Relaxed surfaces of CsRbNi18In16Sb4 (R3m)

Miller indices refer to the conventional cell with roughly a = 5.2 Å, c = 95.8 Å. A slab's termination, or an adsorbate's site, needn't be the most stable one. Unless it was free, the lattice is the bulk crystal's, which may come from another functional.

A (0001) slab (1 Cs, 16 In, 18 Ni, 1 Rb and 4 Sb atoms), relaxed in r2SCAN+rVV10 with the first 30 atoms held:
40
Lattice="5.2324 0 0 -2.6162 4.5314 0 0 0 46.2558" pbc="T T F"
In 0 3.021 14.436
In 2.616 1.51 14.476
In 0 0 16.523
Ni -1.297 2.272 16.614
Ni 1.297 2.272 16.614
Ni 0 4.518 16.614
In 2.616 1.51 18.731
Sb 0 3.021 18.73
Ni -1.297 2.272 20.847
Ni 1.297 2.272 20.847
Ni 0 4.519 20.847
In 0 0 20.938
In 2.616 1.51 22.986
In 0 3.021 23.021
In 0 0 25.067
Ni 2.616 0.012 25.159
Ni 1.318 2.26 25.159
Ni 3.914 2.26 25.159
Sb 2.616 1.51 27.274
In 0 3.021 27.277
Ni 2.616 0.016 29.392
Ni 1.322 2.258 29.392
Ni 3.911 2.258 29.392
In 0 0 29.48
In 0 3.021 31.52
In 2.616 1.51 31.577
In 0 0 33.624
Ni -1.288 2.277 33.705
Ni 1.288 2.277 33.705
Ni 0 4.509 33.705
Rb 0 0 7.971
Sb 2.616 1.51 10.174
In 0 3.021 10.164
Ni 2.616 0.019 12.298
Ni 1.324 2.256 12.298
Ni 3.908 2.256 12.298
In 0 0 12.376
In 2.616 1.51 35.831
Sb 0 3.021 35.836
Cs 0 0 38.236

A (01-12) slab (3 Cs, 48 In, 54 Ni, 3 Rb and 12 Sb atoms), relaxed in r2SCAN+rVV10 with the first 52 atoms held:
120
Lattice="5.2324 0 0 0 32.0437 0 0 0 31.135" pbc="T T F"
In 0 7.396 12.617
In 2.616 24.311 12.701
Ni 0 24.399 12.723
In 0 11.632 13.018
Ni 0 28.614 13.121
In 2.616 28.706 13.117
In 2.616 0.773 13.507
Ni 0 0.865 13.504
In 0 17.805 13.602
Ni 0 5.08 13.899
In 2.616 5.166 13.923
In 0 22.09 14.008
In 2.616 9.291 14.313
Ni 0 9.37 14.344
Sb 0 26.365 14.413
Ni 1.316 19.889 14.563
Ni 3.916 19.889 14.563
Cs 2.616 13.713 14.732
In 0 30.637 14.817
Ni 1.297 24.188 14.959
Ni 3.935 24.188 14.959
Sb 2.616 17.737 15.113
In 0 2.83 15.219
Ni 1.297 28.402 15.358
Ni 3.935 28.402 15.358
In 2.616 21.988 15.516
In 0 7.054 15.619
Ni 1.318 0.65 15.777
Ni 3.914 0.65 15.777
In 2.616 26.223 15.917
Sb 0 11.343 16.025
Ni 1.322 4.864 16.178
Ni 3.911 4.864 16.178
In 2.616 30.459 16.318
Rb 0 15.587 16.427
Ni 1.288 9.159 16.565
Ni 3.944 9.159 16.565
Sb 2.616 2.685 16.722
Ni 2.616 19.677 16.804
In 0 19.775 16.823
In 2.616 6.969 17.128
In 0 23.883 17.212
Ni 2.616 23.972 17.234
In 2.616 11.205 17.529
Ni 2.616 28.186 17.632
In 0 28.278 17.629
In 0 0.346 18.018
Ni 2.616 0.438 18.015
In 2.616 17.378 18.114
In 0 4.739 18.434
Ni 2.616 4.652 18.41
In 2.616 21.663 18.519
In 0 24.636 8.207
Ni 2.616 24.745 8.393
In 0 29.258 8.635
In 2.616 18.668 8.72
Cs 0 13.012 8.826
Ni 2.616 29.131 8.804
In 2.616 22.432 9.358
Sb 2.616 26.836 9.695
In 0 9.427 9.839
Ni 2.616 9.738 10.029
Ni 1.323 20.362 10.197
Ni 3.91 20.362 10.197
In 2.616 31.221 10.184
Sb 0 18.221 10.387
Ni 1.33 24.63 10.487
Ni 3.902 24.63 10.487
In 2.616 3.285 10.681
In 2.616 7.386 10.944
Ni 1.323 28.845 10.884
Ni 3.91 28.845 10.884
In 0 22.44 10.98
Ni 1.338 1.115 11.344
Ni 3.894 1.115 11.344
Sb 2.616 11.831 11.383
In 0 26.664 11.366
Rb 2.616 15.931 11.551
Ni 1.327 5.277 11.744
Ni 3.905 5.277 11.744
In 0 30.924 11.757
Sb 0 3.127 12.1
Ni 1.332 9.573 12.105
Ni 3.9 9.573 12.105
Ni 0 20.093 12.32
In 2.616 20.164 12.365
In 0 8.886 18.771
Ni 2.616 8.939 18.821
Ni 1.292 19.47 19.025
Ni 3.94 19.47 19.025
Sb 2.616 25.928 19.034
Ni 1.291 23.784 19.391
Ni 3.942 23.784 19.391
In 2.616 30.17 19.377
Cs 0 13.27 19.635
In 2.616 2.383 19.765
Sb 0 17.266 19.778
Ni 1.278 27.938 19.791
Ni 3.955 27.938 19.791
In 2.616 6.593 20.158
In 0 21.684 20.186
Ni 1.294 0.203 20.252
Ni 3.938 0.203 20.252
In 0 25.771 20.458
Ni 1.285 4.409 20.65
Ni 3.948 4.409 20.65
Sb 2.616 10.793 20.766
Ni 1.291 8.662 20.939
Ni 3.941 8.662 20.939
In 0 29.873 20.952
Ni 0 19.358 21.121
In 2.616 19.744 21.289
Sb 0 2.203 21.438
In 0 6.594 21.781
Rb 2.616 16.396 22.262
Ni 0 31.958 22.336
In 0 10.327 22.438
In 2.616 31.833 22.502
Ni 0 4.285 22.747
In 2.616 4.397 22.931

A (10-11) slab (3 Cs, 48 In, 54 Ni, 3 Rb and 12 Sb atoms), relaxed in r2SCAN+rVV10 with the first 44 atoms held:
120
Lattice="5.2324 0 0 -2.6162 31.9367 0 0 0 29.7661" pbc="T T F"
Ni 0 6.595 12.512
In 2.616 6.684 12.524
In 2.616 2.275 12.732
Ni 0 2.367 12.716
Ni 2.616 29.997 12.944
In 0 30.088 12.928
In 0 25.678 13.136
Ni 2.616 25.769 13.145
Ni 2.616 21.456 13.327
In 0 21.555 13.332
Rb 0 17.354 13.53
Sb 0 13.096 13.732
In 0 8.792 13.936
In 0 4.554 14.137
In 0 0.303 14.338
Sb 2.616 27.953 14.541
Ni 1.288 11.01 14.576
Ni 3.944 11.01 14.576
In 2.616 23.664 14.744
Ni 1.322 6.703 14.799
Ni 3.911 6.703 14.799
In 2.616 19.365 14.947
Ni 1.318 2.475 14.997
Ni 3.914 2.475 14.997
In 2.616 13.171 15.241
Ni -1.319 30.103 15.189
Ni 1.319 30.103 15.189
In 2.616 8.921 15.442
Ni -1.319 25.875 15.389
Ni 1.319 25.875 15.389
Sb 2.616 4.622 15.645
Ni -1.3 21.564 15.604
Ni 1.3 21.564 15.604
In 2.616 0.339 15.848
In 0 28.026 16.049
In 0 23.776 16.251
Sb 0 19.511 16.453
Cs 0 15.474 16.644
In 0 11.036 16.854
Ni 2.616 11.119 16.873
Ni 2.616 6.809 17.038
In 0 6.898 17.05
Ni 2.616 2.581 17.243
In 0 2.49 17.259
Rb 2.616 17.803 7.866
Sb 2.616 11.191 8.112
In 0 2.166 8.191
Ni 2.616 2.222 8.383
In 2.616 29.941 8.397
Ni 0 29.803 8.55
In 2.616 25.438 8.615
In 2.616 21.338 8.832
Ni 0 25.567 8.772
In 0 12.646 8.952
Ni 0 21.182 8.964
In 2.616 4.487 9.396
In 2.616 8.545 9.41
In 2.616 0.08 9.684
Sb 0 27.751 9.858
In 0 23.425 10.066
Ni 1.284 10.78 10.207
Ni 3.948 10.78 10.207
In 0 19.015 10.19
Ni 1.334 6.503 10.349
Ni 3.899 6.503 10.349
Ni 1.318 2.291 10.479
Ni 3.914 2.291 10.479
Ni -1.299 29.895 10.701
Ni 1.299 29.895 10.701
In 0 8.672 10.882
Ni -1.291 25.655 10.895
Ni 1.291 25.655 10.895
Sb 0 4.432 11.044
Ni -1.297 21.338 11.107
Ni 1.297 21.338 11.107
Cs 2.616 14.429 11.157
In 0 0.148 11.306
In 2.616 27.804 11.494
In 2.616 23.543 11.713
Sb 2.616 19.264 11.855
Ni 0 10.91 12.337
In 2.616 10.787 12.382
In 2.616 30.299 17.407
Ni 0 30.209 17.472
In 2.616 25.92 17.613
Ni 0 26.008 17.668
In 2.616 21.786 17.813
Ni 0 21.679 17.85
Sb 2.616 13.329 18.32
Rb 2.616 17.778 18.347
In 2.616 9.028 18.487
In 2.616 4.774 18.734
In 2.616 0.522 18.953
Ni 1.298 11.244 19.082
Ni 3.935 11.244 19.082
Sb 0 28.182 19.165
Ni 1.275 6.911 19.281
Ni 3.957 6.911 19.281
In 0 23.924 19.323
Ni 1.271 2.698 19.451
Ni 3.962 2.698 19.451
Ni -1.338 30.297 19.621
Ni 1.338 30.297 19.621
Ni -1.339 26.126 19.819
Ni 1.339 26.126 19.819
In 0 13.59 20.021
In 0 19.587 20.021
Ni -1.323 21.826 20.008
Ni 1.323 21.826 20.008
In 0 9.142 20.147
In 0 0.533 20.252
Sb 0 4.702 20.367
In 2.616 28.255 20.59
In 2.616 24.022 20.656
Ni 0 11.403 21.211
Ni 0 6.933 21.376
In 2.616 11.404 21.353
Sb 2.616 20.255 21.45
In 2.616 7.065 21.557
Cs 2.616 16.005 21.947

A (01-15) slab (3 Cs, 48 In, 54 Ni, 3 Rb and 12 Sb atoms), relaxed in r2SCAN+rVV10 with the first 70 atoms held:
120
Lattice="5.2324 0 0 2.6162 32.7827 0 0 0 32.5959" pbc="T T F"
In 5.232 13.646 12.599
In 2.616 20.213 12.602
Ni 5.232 20.298 12.636
In 5.232 26.849 12.621
In 5.232 2.72 13.117
Cs 2.616 9.437 13.155
Ni 1.322 0.473 13.369
Ni 3.911 0.473 13.369
In 5.232 17.834 13.591
Ni 5.232 24.418 13.61
In 2.616 24.509 13.619
Sb 5.232 31.023 13.609
Ni 1.316 15.577 13.838
Ni 3.916 15.577 13.838
Sb 5.232 6.912 14.11
Sb 2.616 13.371 14.087
Ni 1.288 4.675 14.344
Ni 3.944 4.675 14.344
In 2.616 2.427 14.6
Sb 5.232 22.013 14.58
In 2.616 28.527 14.57
Ni 5.232 28.62 14.58
Ni 3.935 19.781 14.821
Ni 6.529 19.781 14.821
Rb 5.232 11.06 15.092
In 2.616 17.525 15.07
In 5.232 0.039 15.587
In 2.616 6.568 15.58
In 5.232 26.188 15.569
Ni 5.232 32.739 15.552
Ni 3.935 23.9 15.797
Ni 6.53 23.9 15.797
Ni 2.616 15.059 16.029
In 5.232 15.153 16.061
In 2.616 21.665 16.05
In 5.232 4.071 16.542
In 5.232 30.329 16.549
Ni 2.616 4.145 16.582
Ni 3.914 28.094 16.802
Ni 6.551 28.094 16.802
In 2.616 12.602 17.009
In 5.232 19.169 17.012
Ni 2.616 19.254 17.045
In 2.616 25.806 17.03
In 2.616 1.676 17.527
Cs 5.232 8.393 17.565
Ni 3.911 32.212 17.779
Ni 6.554 32.212 17.779
In 2.616 16.79 18.001
Ni 2.616 23.374 18.02
In 5.232 23.465 18.029
Sb 2.616 29.979 18.018
Ni 1.3 14.534 18.247
Ni 3.933 14.534 18.247
Sb 2.616 5.868 18.519
Sb 5.232 12.327 18.496
Ni 1.328 3.631 18.754
Ni 3.905 3.631 18.754
In 5.232 1.383 19.01
Sb 2.616 20.969 18.99
In 5.232 27.483 18.98
Ni 2.616 27.576 18.99
Ni 3.913 18.737 19.231
Ni 6.552 18.737 19.231
Rb 2.616 10.016 19.501
In 5.232 16.481 19.48
In 5.232 5.524 19.99
In 2.616 25.144 19.978
Ni 2.616 31.695 19.961
In 5.232 31.778 19.996
In 2.616 15.522 7.708
In 5.232 21.213 8.19
Ni 2.616 21.313 8.379
In 2.616 18.91 9.03
Sb 5.232 14.679 9.35
In 5.232 25.698 9.261
Ni 2.616 25.551 9.403
Ni 1.343 16.751 9.587
Ni 3.89 16.751 9.587
Sb 2.616 23.16 9.983
Rb 2.616 12.433 10.092
Ni 3.903 20.875 10.453
Ni 6.562 20.875 10.453
In 5.232 18.64 10.653
In 2.616 27.407 11.084
Ni 3.907 24.961 11.425
Ni 6.558 24.961 11.425
Ni 5.232 16.083 11.639
In 5.232 22.742 11.616
In 2.616 16.187 11.705
In 2.616 5.085 12.113
In 2.616 31.398 12.134
Ni 5.232 5.162 12.337
Ni 3.902 29.16 12.489
Ni 6.562 29.16 12.489
Ni 3.946 22.833 20.109
Ni 6.519 22.833 20.109
Ni 5.232 14.057 20.274
In 2.616 14.143 20.491
In 5.232 20.596 20.466
In 2.616 3.038 20.898
Ni 5.232 3.104 20.961
In 2.616 29.253 20.984
Ni 3.942 27.032 21.175
Ni 6.523 27.032 21.175
In 5.232 24.587 21.515
In 5.232 0.568 21.95
Ni 3.947 31.119 22.147
Ni 6.518 31.119 22.147
Sb 5.232 28.832 22.617
Cs 2.616 7.034 22.653
Ni 1.343 2.464 23.013
Ni 3.889 2.464 23.013
Sb 5.232 4.544 23.212
Ni 5.232 26.442 23.197
In 2.616 26.296 23.34
In 2.616 0.304 23.572
Ni 5.232 30.683 24.219
In 2.616 30.78 24.409
In 2.616 3.722 24.872

A (10-14) slab (3 Cs, 48 In, 54 Ni, 3 Rb and 12 Sb atoms), relaxed in r2SCAN+rVV10 with the first 60 atoms held:
120
Lattice="5.2324 0 0 0 32.4681 0 0 0 31.5363" pbc="T T F"
Ni 1.297 24.081 12.501
Ni 3.935 24.081 12.501
Sb 2.616 11.195 12.642
In 2.616 26.302 12.856
In 0 17.572 12.972
Ni 2.616 0.429 13.132
In 0 0.341 13.161
Ni 1.316 19.841 13.316
Ni 3.916 19.841 13.316
In 2.616 6.962 13.444
In 2.616 22.122 13.647
Ni 1.328 9.247 13.768
Ni 3.905 9.247 13.768
In 0 28.752 13.929
Ni 2.616 28.665 13.958
In 0 11.48 14.126
In 2.616 2.793 14.234
Sb 2.616 17.927 14.442
Ni 1.295 5.013 14.59
Ni 3.938 5.013 14.59
Ni 2.616 24.506 14.746
In 0 24.414 14.75
In 0 7.299 14.917
In 2.616 31.079 15.025
Cs 2.616 13.956 15.194
Ni 1.298 0.854 15.375
Ni 3.934 0.854 15.375
Ni 2.616 20.26 15.528
In 0 20.359 15.518
Sb 0 3.071 15.718
Sb 2.616 26.864 15.824
In 2.616 9.591 16.021
Ni 0 9.675 16.028
Ni 1.319 29.083 16.166
Ni 3.913 29.083 16.166
Rb 0 16.227 16.301
In 0 31.326 16.516
In 2.616 22.645 16.623
Ni 0 5.43 16.793
In 2.616 5.52 16.792
Ni 1.319 24.924 16.953
Ni 3.913 24.924 16.953
Sb 0 12.038 17.094
In 0 27.146 17.308
In 2.616 18.416 17.424
In 2.616 1.184 17.613
Ni 0 1.272 17.584
Ni 1.3 20.684 17.768
Ni 3.933 20.684 17.768
In 0 7.805 17.896
In 0 22.965 18.1
Ni 1.288 10.091 18.22
Ni 3.944 10.091 18.22
Ni 0 29.508 18.41
In 2.616 29.595 18.381
In 2.616 12.323 18.578
In 0 3.636 18.686
Sb 0 18.77 18.894
Ni 1.322 5.856 19.042
Ni 3.911 5.856 19.042
Sb 0 8.288 7.307
In 2.616 9.864 7.874
In 2.616 32.056 8.675
Ni 0 32.134 8.857
In 0 5.978 8.967
Ni 1.321 8.342 9.49
Ni 3.911 8.342 9.49
In 2.616 27.966 9.464
In 0 2.042 9.561
Ni 0 27.852 9.632
Cs 0 11.862 9.8
Ni 1.269 4.158 10.271
Ni 3.963 4.158 10.271
In 2.616 23.562 10.275
In 2.616 6.372 10.444
Ni 0 23.701 10.422
In 0 30.199 10.447
Ni 1.297 0.022 10.928
Ni 3.935 0.022 10.928
In 2.616 19.564 11.046
Rb 2.616 15.927 11.053
Sb 2.616 2.214 11.201
Ni 0 19.384 11.234
Sb 0 26.009 11.219
In 0 8.66 11.648
Ni 2.616 8.813 11.567
Ni 1.299 28.245 11.752
Ni 3.933 28.245 11.752
In 0 21.761 12.005
In 2.616 30.495 12.048
Ni 2.616 4.57 12.367
In 0 4.662 12.415
In 2.616 25.293 19.138
Ni 0 25.39 19.183
In 2.616 8.162 19.558
In 0 31.954 19.561
Ni 1.344 1.709 19.751
Ni 3.888 1.709 19.751
In 2.616 21.34 19.881
Ni 0 21.149 19.972
Sb 2.616 3.823 20.346
Ni 2.616 10.531 20.315
Cs 0 14.365 20.427
Sb 0 27.757 20.375
In 0 10.423 20.489
Ni 1.327 29.924 20.551
Ni 3.906 29.924 20.551
In 2.616 32.155 20.862
Ni 2.616 6.154 21.1
In 0 23.607 21.105
In 0 6.297 21.276
Ni 1.355 25.824 21.292
Ni 3.878 25.824 21.292
Rb 2.616 18.314 21.666
In 2.616 28.047 21.777
Ni 1.296 21.635 22.045
Ni 3.936 21.635 22.045
In 2.616 24.004 22.609
In 0 20.034 23.579
Sb 2.616 21.652 24.218

A (10-17) slab (3 Cs, 48 In, 54 Ni, 3 Rb and 12 Sb atoms), relaxed in r2SCAN+rVV10 with the first 46 atoms held:
120
Lattice="5.2324 0 0 -2.6162 33.6075 0 0 0 30.1757" pbc="T T F"
Sb 2.616 6.946 12.491
In 0 20.328 12.83
Ni 2.616 20.418 12.813
In 0 0.445 13.055
Ni 2.616 0.357 13.068
Sb 2.616 13.857 13.383
Sb 2.616 22.898 13.569
Ni -1.319 25.143 13.614
Ni 1.319 25.143 13.614
In 0 27.412 13.664
In 2.616 2.857 13.847
Ni 1.328 5.165 13.865
Ni 3.905 5.165 13.865
In 0 7.425 13.924
In 0 16.411 14.128
Ni 2.616 16.313 14.15
Ni 0 29.947 14.403
In 2.616 29.864 14.443
Cs 2.616 10.02 14.655
In 2.616 18.822 14.92
Ni -1.319 21.125 14.946
Ni 1.319 21.125 14.946
In 0 23.374 15.003
Ni 1.295 1.077 15.24
Ni 3.938 1.077 15.24
In 0 32.436 15.182
In 0 3.386 15.263
Rb 0 12.418 15.451
In 2.616 25.944 15.742
Ni 0 25.862 15.783
Ni 0 5.888 16.048
In 2.616 5.804 16.052
In 2.616 14.736 16.274
Ni -1.3 17.031 16.315
Ni 1.3 17.031 16.315
In 0 19.335 16.341
In 0 28.396 16.521
Ni -1.318 30.666 16.57
Ni 1.318 30.666 16.57
Sb 2.616 32.909 16.616
Sb 0 8.372 16.793
Ni 0 21.844 17.115
In 2.616 21.754 17.131
Ni 0 1.782 17.369
In 2.616 1.871 17.356
Sb 0 15.283 17.684
Sb 0 5.059 8.072
In 2.616 19.046 8.504
Ni 0 19.233 8.659
Sb 0 21.665 8.981
In 2.616 26.048 9.335
In 2.616 5.86 9.358
Rb 2.616 11.945 9.384
Ni -1.319 23.748 9.497
Ni 1.319 23.748 9.497
In 0 1.385 9.653
Ni 1.273 3.668 9.719
Ni 3.96 3.668 9.719
In 2.616 15.287 9.808
Ni 0 14.951 10.001
In 0 28.431 10.071
Cs 0 8.517 10.236
Ni 2.616 28.426 10.238
In 0 17.4 10.437
In 2.616 30.973 10.621
Ni -1.265 19.75 10.668
Ni 1.265 19.75 10.668
In 2.616 21.917 10.67
In 2.616 1.857 10.924
Ni -1.341 33.201 11.031
Ni 1.341 33.201 11.031
Ni 2.616 24.464 11.486
In 0 24.623 11.464
In 0 4.359 11.81
Ni 2.616 4.435 11.756
In 0 13.166 11.767
Ni 1.302 15.638 12.04
Ni 3.931 15.638 12.04
In 2.616 17.931 12.025
In 2.616 26.961 12.293
Ni -1.309 29.249 12.255
Ni 1.309 29.249 12.255
Sb 0 31.453 12.262
Sb 0 24.348 17.933
Ni -1.306 26.565 17.929
Ni 1.306 26.565 17.929
In 2.616 28.852 17.893
Ni 1.308 6.57 18.146
Ni 3.925 6.57 18.146
In 0 4.281 18.173
In 2.616 9.003 18.338
In 2.616 17.956 18.324
Ni 0 17.777 18.441
In 0 31.191 18.724
Ni 2.616 31.349 18.702
Ni -1.352 22.599 19.16
Ni 1.352 22.599 19.16
In 0 20.363 19.255
In 0 0.298 19.513
Ni 1.355 2.468 19.513
Ni 3.877 2.468 19.513
In 2.616 24.844 19.541
In 2.616 4.844 19.76
Cs 0 11.274 19.801
Ni 2.616 27.39 19.947
In 0 27.392 20.109
Ni 2.616 7.304 20.159
In 0 7.273 20.311
Ni -1.297 18.527 20.435
Ni 1.297 18.527 20.435
Rb 2.616 15.203 20.495
In 2.616 20.952 20.686
Ni -1.32 32.076 20.688
Ni 1.32 32.076 20.688
In 2.616 29.769 20.851
Sb 2.616 0.555 21.197
Ni 2.616 2.994 21.518
In 0 3.181 21.668
In 0 17.143 22.166
Sb 2.616 18.831 22.588

A (01-18) slab (3 Cs, 48 In, 54 Ni, 3 Rb and 12 Sb atoms), relaxed in r2SCAN+rVV10 with the first 43 atoms held:
120
Lattice="5.2324 0 0 0 34.1128 0 0 0 28.7548" pbc="T T F"
In 0 32.832 12.068
Ni 2.616 32.922 12.09
Cs 2.616 12.48 12.435
In 0 16.725 12.428
In 0 25.837 12.649
Ni 1.319 28.085 12.686
Ni 3.913 28.085 12.686
In 2.616 30.383 12.756
In 2.616 5.342 12.961
Ni 1.288 7.604 12.998
Ni 3.944 7.604 12.998
Sb 0 9.853 13.055
In 2.616 23.237 13.279
Ni 0 23.317 13.323
In 0 2.846 13.631
Ni 2.616 2.769 13.585
Sb 2.616 16.26 13.867
Ni 1.316 18.481 13.905
Ni 3.916 18.481 13.905
In 0 20.75 13.952
In 0 29.815 14.156
Ni 1.298 32.114 14.225
Ni 3.934 32.114 14.225
In 2.616 0.251 14.263
In 2.616 9.321 14.469
Rb 0 13.839 14.565
Ni 0 27.276 14.822
In 2.616 27.366 14.843
In 0 6.721 15.099
Ni 2.616 6.789 15.149
In 2.616 20.253 15.379
Ni 1.297 22.522 15.424
Ni 3.935 22.522 15.424
Sb 0 24.766 15.473
Ni 1.295 1.958 15.726
Ni 3.938 1.958 15.726
Sb 0 33.826 15.675
In 2.616 4.219 15.766
Ni 2.616 17.683 16.011
In 0 17.773 16.055
In 2.616 31.227 16.306
Ni 0 31.317 16.327
Cs 0 10.875 16.672
Cs 0 9.549 5.817
Sb 2.616 11.111 8.125
In 2.616 18.78 8.11
In 2.616 27.391 8.3
Ni 1.305 29.683 8.631
Ni 3.927 29.683 8.631
In 0 31.95 8.584
In 0 6.921 8.781
Ni 1.256 9.242 9.004
Ni 3.977 9.242 9.004
In 0 24.912 9.018
Rb 2.616 14.984 9.248
Ni 2.616 25.001 9.211
In 2.616 4.443 9.327
Ni 0 4.466 9.478
Sb 0 17.923 9.526
In 2.616 22.399 9.566
In 0 1.896 9.769
Ni 1.307 20.137 9.834
Ni 3.925 20.137 9.834
In 0 11.351 9.908
In 2.616 31.522 9.867
Ni 1.257 33.742 10.063
Ni 3.975 33.742 10.063
In 0 28.903 10.638
Ni 2.616 28.902 10.565
In 2.616 8.246 10.885
Ni 0 8.406 10.94
In 0 21.927 11.126
Ni 1.331 24.148 11.197
Ni 3.902 24.148 11.197
Sb 2.616 26.41 11.267
Sb 2.616 1.335 11.365
Ni 1.309 3.556 11.47
Ni 3.923 3.556 11.47
In 0 5.841 11.607
Ni 0 19.291 11.792
In 2.616 19.315 11.85
In 2.616 15.123 16.831
In 2.616 24.196 16.869
Ni 1.317 26.48 16.943
Ni 3.916 26.48 16.943
In 0 28.763 17.03
In 0 3.723 17.125
Ni 1.317 5.988 17.227
Ni 3.915 5.988 17.227
Sb 2.616 8.205 17.358
In 0 21.707 17.451
Ni 2.616 21.736 17.566
Ni 0 1.179 17.821
In 2.616 1.319 17.842
Ni 1.287 16.967 18.145
Ni 3.945 16.967 18.145
In 2.616 19.198 18.227
Sb 0 14.62 18.336
Ni 1.357 30.502 18.431
Ni 3.876 30.502 18.431
In 0 32.683 18.533
In 2.616 28.062 18.665
In 0 7.56 19.008
Ni 2.616 25.472 19.002
In 0 25.643 19.077
Ni 0 5.025 19.254
In 2.616 5.058 19.366
Ni 1.234 21.041 19.518
Ni 3.998 21.041 19.518
Ni 1.307 0.349 19.77
Ni 3.925 0.349 19.77
Sb 2.616 23.119 19.847
In 0 18.801 19.893
In 0 2.627 20.062
Ni 0 16.308 20.145
Sb 2.616 32.355 20.214
Rb 2.616 12.957 20.375
In 2.616 16.557 20.39
Ni 2.616 29.905 20.413
In 0 29.702 20.552

A (1 0 -1 10) slab (3 Cs, 48 In, 54 Ni, 3 Rb and 12 Sb atoms), relaxed in r2SCAN+rVV10 with the first 42 atoms held:
120
Lattice="5.2324 0 0 0 35.2961 0 0 0 28.7096" pbc="T T F"
Sb 2.616 0.602 12.285
Sb 2.616 7.571 12.329
Ni 2.616 10.102 12.791
In 0 10.196 12.757
In 0 17.214 12.776
Ni 1.319 14.975 12.994
Ni 3.913 14.975 12.994
In 2.616 12.686 13.249
Ni 0 19.778 13.247
In 2.616 19.855 13.197
Sb 2.616 26.874 13.216
Ni 1.318 24.642 13.444
Ni 3.914 24.642 13.444
In 0 1.252 13.649
In 0 29.515 13.637
In 0 22.384 13.671
Ni 2.616 29.428 13.661
Ni 1.328 34.298 13.866
Ni 3.905 34.298 13.866
Cs 2.616 3.917 14.058
In 2.616 32.005 14.129
Rb 0 6.394 14.557
In 0 13.369 14.597
Ni 1.3 11.078 14.851
Ni 3.933 11.078 14.851
In 2.616 8.796 15.091
In 2.616 15.865 15.086
Ni 0 15.953 15.059
In 2.616 22.998 15.051
Ni 1.297 20.74 15.278
Ni 3.935 20.74 15.278
Sb 0 18.506 15.507
In 0 25.526 15.525
Ni 2.616 25.604 15.475
In 0 32.703 15.47
Ni 1.295 30.408 15.729
Ni 3.938 30.408 15.729
In 2.616 28.17 15.945
Ni 0 35.282 15.945
In 2.616 35.199 15.959
Sb 0 2.542 16.381
Sb 0 9.51 16.424
Sb 0 31.855 7.806
In 2.616 33.476 8.087
In 2.616 15.353 8.547
In 2.616 8.425 8.647
Ni 0 8.35 8.847
In 0 10.86 8.966
Sb 0 24.793 9.003
Ni 1.29 13.119 9.069
Ni 3.942 13.119 9.069
In 0 17.863 9.065
Rb 2.616 4.826 9.33
Ni 2.616 17.796 9.275
Cs 0 0.6 9.425
In 2.616 20.406 9.366
Ni 1.4 22.74 9.489
Ni 3.833 22.74 9.489
Ni 0 27.233 9.627
In 2.616 27.42 9.557
In 0 29.833 9.795
Ni 1.302 32.306 9.952
Ni 3.93 32.306 9.952
In 2.616 11.424 10.505
In 0 6.758 10.817
Ni 1.3 9.19 10.774
Ni 3.932 9.19 10.774
Ni 2.616 14.038 10.945
In 0 21.05 10.904
In 0 14.044 11.013
Ni 1.315 18.817 11.177
Ni 3.918 18.817 11.177
Sb 2.616 16.575 11.449
Ni 0 23.649 11.372
In 2.616 30.673 11.373
In 2.616 23.636 11.491
Ni 1.295 28.438 11.62
Ni 3.937 28.438 11.62
Ni 2.616 33.319 11.837
In 0 26.167 11.86
In 0 33.186 11.957
In 2.616 12.245 16.739
Ni 0 12.075 16.878
In 2.616 19.218 16.863
Ni 1.323 16.947 17.104
Ni 3.909 16.947 17.104
In 0 21.747 17.231
Sb 0 28.809 17.275
In 0 14.718 17.352
Ni 2.616 21.736 17.35
Ni 1.301 26.567 17.544
Ni 3.931 26.567 17.544
In 2.616 31.341 17.708
In 2.616 24.335 17.819
Ni 0 31.354 17.773
Ni 1.314 0.918 17.939
Ni 3.918 0.918 17.939
In 2.616 3.349 17.909
In 0 33.975 18.223
Ni 1.313 13.08 18.765
Ni 3.919 13.08 18.765
In 2.616 15.555 18.94
Cs 0 5.811 18.975
Ni 2.616 18.154 19.097
Rb 2.616 9.723 19.189
In 0 17.966 19.165
Ni 1.216 22.646 19.232
Ni 4.017 22.646 19.232
In 0 24.982 19.361
Ni 0 27.591 19.448
Ni 1.328 32.279 19.645
Ni 3.905 32.279 19.645
Sb 2.616 20.594 19.719
In 2.616 27.521 19.658
In 2.616 34.547 19.728
Ni 2.616 1.761 19.867
In 0 1.808 20.018
In 0 30.041 20.166
In 0 11.842 20.591
Sb 2.616 13.504 20.907
